Relaxed structures: P21/c XeF3(010) on P21/c TaON(11-1)

2 cells of XeF3(010) on 2 of TaON(11-1), with [100] along [101]; the film is strained by +4.9% and +2.8% in the plane and −3.9% along its normal. The learned potential PET-MAD placed the film on the substrate, for up to three pairs of terminations. DFT then relaxed up to 6 Å on each side of the interface, with the rest of the substrate held and the rest of the film rigid, and the same atoms of each slab alone.

The interface (60 F, 48 N, 48 O, 48 Ta and 20 Xe atoms), relaxed in r2SCAN+rVV10:
224
Lattice="6.5438 0 0 -0.3362 12.6887 0 0 0 50.4" pbc="T T F"
O 4.089 2.143 7.297
O 0.649 8.487 7.297
N 1.186 1.317 7.595
N 5.754 4.385 7.639
N 4.29 7.661 7.595
N 2.314 10.729 7.639
O 5.665 0.135 8.054
Ta 5.869 2.36 8.064
O 2.225 6.479 8.054
Ta 2.429 8.705 8.064
O 2.901 4.214 8.346
Ta 4.271 5.789 8.307
O 6.005 10.558 8.346
Ta 0.831 12.133 8.307
Ta 2.66 2.187 8.642
Ta 0.931 5.063 8.611
Ta 5.764 8.532 8.642
Ta 4.035 11.407 8.611
N 3.007 0.143 9.077
N 6.111 6.487 9.077
N 0.81 3.153 9.314
N 3.914 9.498 9.314
O 4.774 2.341 9.662
O 1.334 8.686 9.662
O 3.967 6.031 10.238
O 0.528 12.375 10.238
N 1.282 5.365 10.627
N 4.386 11.709 10.627
N 2.562 2.02 10.812
N 5.666 8.365 10.812
Ta 5.969 6.264 11.117
Ta 2.529 12.609 11.117
O 5.7 4.272 11.328
O 2.26 10.617 11.328
Ta 1.175 3.397 11.358
Ta 4.279 9.741 11.358
Ta 4.399 2.723 11.585
Ta 0.959 9.067 11.585
O 6.407 1.862 11.67
O 2.967 8.206 11.67
Ta 2.67 6.247 11.857
Ta 5.774 12.591 11.857
N 3.019 4.136 12.113
N 6.123 10.48 12.113
N 4.255 0.787 12.341
N 0.815 7.132 12.341
O 1.554 0.071 12.672
O 4.658 6.415 12.672
O 0.877 3.72 13.344
O 3.981 10.065 13.344
N 4.733 3.007 13.679
N 1.293 9.351 13.679
N 2.523 6.002 13.909
N 5.626 12.346 13.909
Ta 2.867 3.895 14.166
Ta 5.971 10.239 14.166
Ta 4.587 1.079 14.44
O 2.597 1.918 14.397
Ta 1.147 7.424 14.44
O 5.701 8.262 14.397
Ta 1.284 0.358 14.642
Ta 4.388 6.702 14.642
O 6.378 5.863 14.684
O 2.938 12.207 14.684
Ta 6.108 3.886 14.915
Ta 2.668 10.23 14.915
N 6.453 1.779 15.172
N 3.013 8.124 15.172
N 4.243 4.774 15.403
N 0.803 11.119 15.403
O 1.554 4.061 15.737
O 4.658 10.405 15.737
O 4.317 1.366 16.409
O 0.877 7.71 16.409
N 1.629 0.652 16.744
N 4.733 6.997 16.744
N 5.963 3.648 16.974
N 2.523 9.992 16.974
Ta 6.307 1.541 17.231
Ta 2.867 7.885 17.231
Ta 4.587 5.069 17.505
O 2.597 5.908 17.462
Ta 1.147 11.414 17.505
O 5.701 12.252 17.462
O 3.274 3.509 17.749
Ta 1.284 4.348 17.706
O -0.166 9.853 17.749
Ta 4.388 10.692 17.706
Ta 3.004 1.532 17.98
Ta 6.108 7.876 17.98
N -0.091 5.769 18.237
N 3.013 12.114 18.237
N 1.139 2.42 18.468
N 4.243 8.765 18.468
O 4.994 1.707 18.802
O 1.554 8.051 18.802
O 4.317 5.356 19.474
O 0.877 11.701 19.474
N 1.617 4.675 19.821
N 4.726 10.99 19.807
N 2.858 1.276 20.036
N 5.96 7.622 20.036
Ta 6.298 5.527 20.299
Ta 2.867 11.884 20.3
Ta 1.477 2.705 20.532
O 6.009 3.561 20.474
Ta 4.561 9.053 20.545
O 2.579 9.901 20.491
Ta 1.278 8.382 20.748
O 0.171 1.158 20.82
Ta 4.707 1.995 20.805
O 3.267 7.494 20.814
Ta 3.032 5.489 21.048
Ta 6.117 11.861 21.069
N 3.325 3.399 21.29
N -0.142 9.74 21.281
N 4.59 0.028 21.565
N 1.167 6.459 21.556
O 1.543 12.042 21.85
O 5.032 5.691 21.927
O 1.115 3.12 22.447
O 4.216 9.293 22.536
N 5.038 2.239 22.847
N 1.572 8.719 22.899
N 2.87 5.219 23.072
N 5.971 11.591 23.141
Ta 6.117 9.464 23.336
Ta 3.185 3.191 23.456
Ta 1.466 6.624 23.522
Ta 4.937 0.316 23.633
O 2.89 1.161 23.589
O 6.054 7.478 23.763
N 1.438 9.925 23.797
Ta 1.333 12.301 23.847
Ta 4.709 5.884 23.918
Ta 0.007 3.053 24.029
O 0.259 5.231 24.111
O 3.275 11.588 24.138
N 0.213 1.096 24.348
Ta 3.235 9.228 24.381
N 3.201 7.243 24.451
N 4.692 4.005 24.564
O 1.838 3.234 24.84
O 5.026 9.627 24.938
F 1.062 11.694 25.628
F 4.606 0.641 25.767
F 5.088 6.186 26.04
F 2.584 9.277 26.163
F 0.65 4.466 27.053
Xe 5.928 1.397 27.327
F 2.81 2.624 27.419
Xe 5.993 7.56 27.382
Xe 2.548 4.533 27.598
F 2.487 6.496 27.884
F 2.291 0.285 28.069
F 4.413 4.589 28.212
Xe 2.912 11.223 28.224
F 3.961 9.534 28.486
F 0.344 8.736 28.683
F 0.325 2.136 28.909
F 0.048 11.816 29.718
F 0.344 5.446 29.783
F 4.394 1.154 30.308
F 2.474 3.116 30.48
F 4.284 7.525 30.456
F 2.278 9.515 30.731
Xe 2.577 1.241 31.052
Xe 5.76 4.43 31.113
Xe 2.446 7.611 31.13
Xe 5.556 10.775 31.091
F 2.549 5.703 31.634
F 2.381 12.047 31.634
F 0.744 1.376 31.749
F 0.576 7.721 31.749
F 4.639 3.416 32.454
F 4.471 9.761 32.454
F 4.716 0.194 33.231
F 4.548 6.539 33.231
F 0.678 4.524 33.909
F 0.51 10.868 33.909
F 2.63 2.518 34.047
F 2.462 8.863 34.047
Xe 5.878 1.188 34.548
Xe 5.71 7.532 34.548
Xe 2.533 4.426 34.584
Xe 2.365 10.771 34.584
F 2.446 6.335 35.113
F 2.278 12.68 35.113
F 4.383 4.314 35.26
F 4.215 10.658 35.26
F 0.475 2.198 35.88
F 0.307 8.542 35.88
F 0.393 5.411 36.734
F 0.225 11.756 36.734
F 4.461 1.137 37.368
F 4.293 7.481 37.368
F 2.509 3.167 37.486
F 2.341 9.512 37.486
Xe 2.625 1.283 38.099
Xe 5.802 4.448 38.106
Xe 2.457 7.628 38.099
Xe 5.634 10.792 38.106
F 2.573 5.748 38.719
F 2.405 12.092 38.719
F 0.8 1.405 38.844
F 0.632 7.749 38.844
F 4.669 3.48 39.479
F 4.501 9.824 39.479
F 4.75 0.27 40.49
F 4.582 6.615 40.49
F 0.805 4.705 40.842
F 0.637 11.049 40.842
F 2.618 2.588 40.942
F 2.45 8.932 40.942
Xe 5.88 1.401 41.734
Xe 2.57 4.431 41.688
Xe 5.712 7.746 41.734
Xe 2.402 10.775 41.688
F 2.426 6.254 42.434
F 2.258 12.598 42.434
F 4.321 4.196 42.578
F 4.153 10.541 42.578
F 0.458 2.541 42.971
F 0.29 8.885 42.971

The strained slab of P21/c XeF3(010) alone (60 F and 20 Xe atoms), relaxed in r2SCAN+rVV10:
80
Lattice="6.5438 0 0 -0.3362 12.6887 0 0 0 30.24" pbc="T T F"
F 4.603 6.323 6.764
F 4.435 12.676 6.769
F 0.671 4.534 7.277
F 0.51 10.903 7.269
F 2.6 2.534 7.398
F 2.417 8.881 7.352
Xe 5.868 1.103 8.018
Xe 5.701 7.438 8.012
Xe 2.3 10.707 8.043
Xe 2.462 4.371 8.055
F 2.428 6.23 8.713
F 2.282 12.555 8.735
F 4.27 4.17 8.798
F 4.108 10.472 8.775
F 0.431 2.225 9.284
F 0.268 8.562 9.274
F 0.34 5.333 10.266
F 0.171 11.674 10.262
F 4.411 1.132 10.898
F 4.243 7.475 10.896
F 2.495 3.092 11.035
F 2.326 9.436 11.032
Xe 2.585 1.215 11.608
Xe 5.759 4.357 11.624
Xe 2.416 7.559 11.606
Xe 5.589 10.701 11.622
F 2.548 5.678 12.175
F 2.38 12.022 12.175
F 0.742 1.351 12.29
F 0.574 7.696 12.29
F 4.638 3.391 12.995
F 4.469 9.736 12.995
F 4.715 0.169 13.772
F 4.546 6.514 13.772
F 0.677 4.499 14.45
F 0.509 10.844 14.45
F 2.628 2.493 14.589
F 2.46 8.838 14.589
Xe 5.877 1.163 15.09
Xe 2.531 4.401 15.125
Xe 5.709 7.507 15.09
Xe 2.363 10.746 15.125
F 2.445 6.31 15.654
F 2.277 12.655 15.654
F 4.382 4.289 15.801
F 4.214 10.633 15.801
F 0.474 2.173 16.421
F 0.306 8.517 16.421
F 0.392 5.386 17.275
F 0.223 11.731 17.275
F 4.46 1.112 17.909
F 4.292 7.456 17.909
F 2.508 3.142 18.027
F 2.34 9.487 18.027
Xe 2.624 1.258 18.641
Xe 5.801 4.423 18.647
Xe 2.456 7.603 18.641
Xe 5.633 10.767 18.647
F 2.572 5.723 19.26
F 2.404 12.067 19.26
F 0.799 1.38 19.385
F 0.631 7.724 19.385
F 4.668 3.455 20.02
F 4.5 9.799 20.02
F 4.748 0.245 21.031
F 4.58 6.59 21.031
F 0.804 4.68 21.383
F 0.636 11.024 21.383
F 2.616 2.563 21.483
F 2.448 8.907 21.483
Xe 2.569 4.405 22.229
Xe 2.401 10.75 22.229
Xe 5.879 1.376 22.275
Xe 5.71 7.721 22.275
F 2.425 6.229 22.976
F 2.257 12.573 22.976
F 4.319 4.171 23.119
F 4.151 10.516 23.119
F 0.457 2.516 23.512
F 0.289 8.86 23.512
